Relaxed crystal structures

LaMg7Al5 (Imm2), relaxed in r2SCAN:
{"group": "Imm2", "cell": {"a": 5.615, "b": 9.818, "c": 9.871}, "sites": [["La", "2a", 0, 0, 0], ["Mg", "2a", 0, 0, 0.3439], ["Mg", "2a", 0, 0, 0.6417], ["Mg", "2b", 0, 0.5, 0.2696], ["Mg", "4d", 0, 0.2897, 0.4904], ["Mg", "4d", 0, 0.3517, 0.9882], ["Al", "2b", 0, 0.5, 0.7066], ["Al", "8e", 0.2496, 0.2443, 0.2394]]}

La2AlI2 (P-3m1), relaxed in r2SCAN:
{"group": "P-3m1", "cell": {"a": 4.338, "c": 11.984}, "sites": [["Al", "1a", 0, 0, 0], ["La", "2d", "1/3", "2/3", 0.1678], ["I", "2d", "2/3", "1/3", 0.344]]}

La2AlI2 (P-3m1), relaxed in r2SCAN:
{"group": "P-3m1", "cell": {"a": 4.372, "c": 23.297}, "sites": [["Al", "2d", "1/3", "2/3", 0.9933], ["La", "2c", 0, 0, 0.0949], ["I", "2d", "1/3", "2/3", 0.1863], ["I", "2d", "2/3", "1/3", 0.3443], ["La", "2d", "1/3", "2/3", 0.4346]]}

La4Al3I6 (P-31m), relaxed in r2SCAN:
{"group": "P-31m", "cell": {"a": 7.733, "c": 19.619}, "sites": [["La", "2e", 0, 0, 0.1118], ["La", "4h", "1/3", "2/3", 0.1119], ["La", "2d", "1/3", "2/3", 0.5], ["Al", "6k", 0.3334, 0, 0.9918], ["I", "6k", 0.3331, 0, 0.2175], ["I", "6k", 0.6613, 0, 0.4047]]}

La3Al4O7 (I4/mmm), relaxed in r2SCAN:
{"group": "I4/mmm", "cell": {"a": 3.8, "c": 25.105}, "sites": [["La", "2b", 0, 0, 0.5], ["La", "4e", 0, 0, 0.3518], ["Al", "4e", 0, 0, 0.0754], ["Al", "4e", 0, 0, 0.2319], ["O", "2a", 0, 0, 0], ["O", "8g", 0, 0.5, 0.0756], ["O", "4e", 0, 0, 0.1552]]}

La3Al4O7 (C2/m), relaxed in r2SCAN:
{"group": "I2/m", "cell": {"a": 3.77, "b": 3.843, "c": 25.127, "beta": 94.16}, "sites": [["La", "2c", 0, 0, 0.5], ["La", "4i", 0.9352, 0, 0.3505], ["Al", "4i", 0.0358, 0, 0.0753], ["Al", "4i", 0.0531, 0, 0.2287], ["O", "2a", 0, 0, 0], ["O", "4i", 0.5366, 0, 0.0754], ["O", "4i", 0.4613, 0, 0.4247], ["O", "4i", 0.0755, 0, 0.1532]]}

La3Al2I4 (P-3m1), relaxed in r2SCAN:
{"group": "P-3m1", "cell": {"a": 4.419, "c": 19.831}, "sites": [["Al", "2d", "1/3", "2/3", 0.9917], ["La", "2c", 0, 0, 0.1107], ["I", "2d", "1/3", "2/3", 0.2173], ["I", "2d", "2/3", "1/3", 0.3982], ["La", "1b", 0, 0, 0.5]]}

La2AlI3 (P-3m1), relaxed in r2SCAN:
{"group": "P-3m1", "cell": {"a": 4.405, "c": 27.571}, "sites": [["Al", "2d", "1/3", "2/3", 0.9941], ["La", "2c", 0, 0, 0.0798], ["I", "2d", "1/3", "2/3", 0.1567], ["I", "2d", "2/3", "1/3", 0.287], ["La", "2c", 0, 0, 0.3604], ["I", "2d", "1/3", "2/3", 0.4345]]}

La2AlBr3 (P-3m1), relaxed in r2SCAN:
{"group": "P-3m1", "cell": {"a": 4.306, "c": 25.017}, "sites": [["Al", "2d", "1/3", "2/3", 0.9923], ["La", "2c", 0, 0, 0.0892], ["Br", "2d", "1/3", "2/3", 0.1642], ["Br", "2d", "2/3", "1/3", 0.2927], ["La", "2c", 0, 0, 0.3637], ["Br", "2d", "1/3", "2/3", 0.4358]]}

La2AlI3 (P-3m1), relaxed in PBEsol:
{"group": "P-3m1", "cell": {"a": 4.331, "c": 26.755}, "sites": [["Al", "2d", "1/3", "2/3", 0.9942], ["La", "2c", 0, 0, 0.0816], ["I", "2d", "1/3", "2/3", 0.1591], ["I", "2d", "2/3", "1/3", 0.2857], ["La", "2c", 0, 0, 0.3608], ["I", "2d", "1/3", "2/3", 0.4365]]}

La2AlI3 (P-3m1), relaxed in r2SCAN:
{"group": "P-3m1", "cell": {"a": 4.389, "c": 27.99}, "sites": [["Al", "2d", "1/3", "2/3", 0.9943], ["La", "2c", 0, 0, 0.079], ["I", "2d", "1/3", "2/3", 0.1546], ["I", "2d", "2/3", "1/3", 0.2854], ["La", "2c", 0, 0, 0.3598], ["I", "2d", "2/3", "1/3", 0.4345]]}

La2AlI3 (P-6m2), relaxed in r2SCAN:
{"group": "P-6m2", "cell": {"a": 4.381, "c": 56.167}, "sites": [["La", "1a", 0, 0, 0], ["Al", "2h", "1/3", "2/3", 0.0388], ["Al", "2i", "2/3", "1/3", 0.0426], ["La", "2g", 0, 0, 0.0798], ["I", "2h", "1/3", "2/3", 0.1177], ["I", "2i", "2/3", "1/3", 0.1829], ["La", "2g", 0, 0, 0.22], ["I", "2i", "2/3", "1/3", 0.2573], ["I", "2h", "1/3", "2/3", 0.3227], ["La", "2g", 0, 0, 0.36], ["I", "2h", "1/3", "2/3", 0.3973], ["I", "2i", "2/3", "1/3", 0.4627], ["La", "1b", 0, 0, 0.5]]}

La2AlI3 (P21/c), relaxed in r2SCAN:
{"group": "P2_1/a", "cell": {"a": 7.782, "b": 4.205, "c": 27.277, "beta": 91.8}, "sites": [["La", "4e", 0.0041, 0.0007, 0.0816], ["La", "4e", 0.3604, 0.75, 0.3673], ["Al", "4e", 0.336, 0.0002, 0.994], ["I", "4e", 0.3368, -0.0029, 0.16], ["I", "4e", 0.1028, 0.2499, 0.2988], ["I", "4e", 0.118, 0.2501, 0.4367]]}

La2AlI3 (P4/nmm), relaxed in r2SCAN:
{"group": "P4/nmm", "origin": 2, "cell": {"a": 4.005, "c": 26.698}, "sites": [["Al", "2a", 0.75, 0.25, 0], ["La", "2c", 0.25, 0.25, 0.0994], ["I", "2c", 0.25, 0.25, 0.8363], ["I", "2c", 0.25, 0.25, 0.2929], ["La", "2c", 0.25, 0.25, 0.636], ["I", "2c", 0.25, 0.25, 0.4345]]}

La2AlI3 (P21/c), relaxed in r2SCAN:
{"group": "P2_1/a", "cell": {"a": 7.782, "b": 4.205, "c": 27.673, "beta": 99.88}, "sites": [["La", "4e", 0.0449, 0.0007, 0.0816], ["La", "4e", 0.544, 0.75, 0.3673], ["Al", "4e", 0.333, 0.0002, 0.994], ["I", "4e", 0.4169, 0.9971, 0.1601], ["I", "4e", 0.2522, 0.2499, 0.2988], ["I", "4e", 0.3364, 0.2501, 0.4367]]}

La3Al2I4 (P3m1), relaxed in r2SCAN:
{"group": "P3m1", "cell": {"a": 4.407, "c": 20.162}, "sites": [["Al", "1b", "1/3", "2/3", 0.992], ["Al", "1c", "2/3", "1/3", 0.0076], ["La", "1a", 0, 0, 0.1092], ["La", "1a", 0, 0, 0.8904], ["I", "1b", "1/3", "2/3", 0.2137], ["I", "1c", "2/3", "1/3", 0.7858], ["I", "1a", 0, 0, 0.3975], ["I", "1a", 0, 0, 0.6033], ["La", "1b", "1/3", "2/3", 0.5004]]}

La3Al2I4 (P21/m), relaxed in r2SCAN:
{"group": "P2_1/m", "cell": {"a": 7.683, "b": 4.414, "c": 20.149, "beta": 89.68}, "sites": [["La", "2e", 0.748, 0.25, 0.1094], ["La", "2e", 0.7519, 0.25, 0.8909], ["La", "2e", 0.791, 0.25, 0.4986], ["Al", "2e", 0.0837, 0.25, 0.9917], ["Al", "2e", 0.4163, 0.25, 0.008], ["I", "2e", 0.0801, 0.25, 0.2132], ["I", "2e", 0.4217, 0.25, 0.7863], ["I", "2e", 0.0906, 0.25, 0.6128], ["I", "2e", 0.4214, 0.25, 0.4107]]}
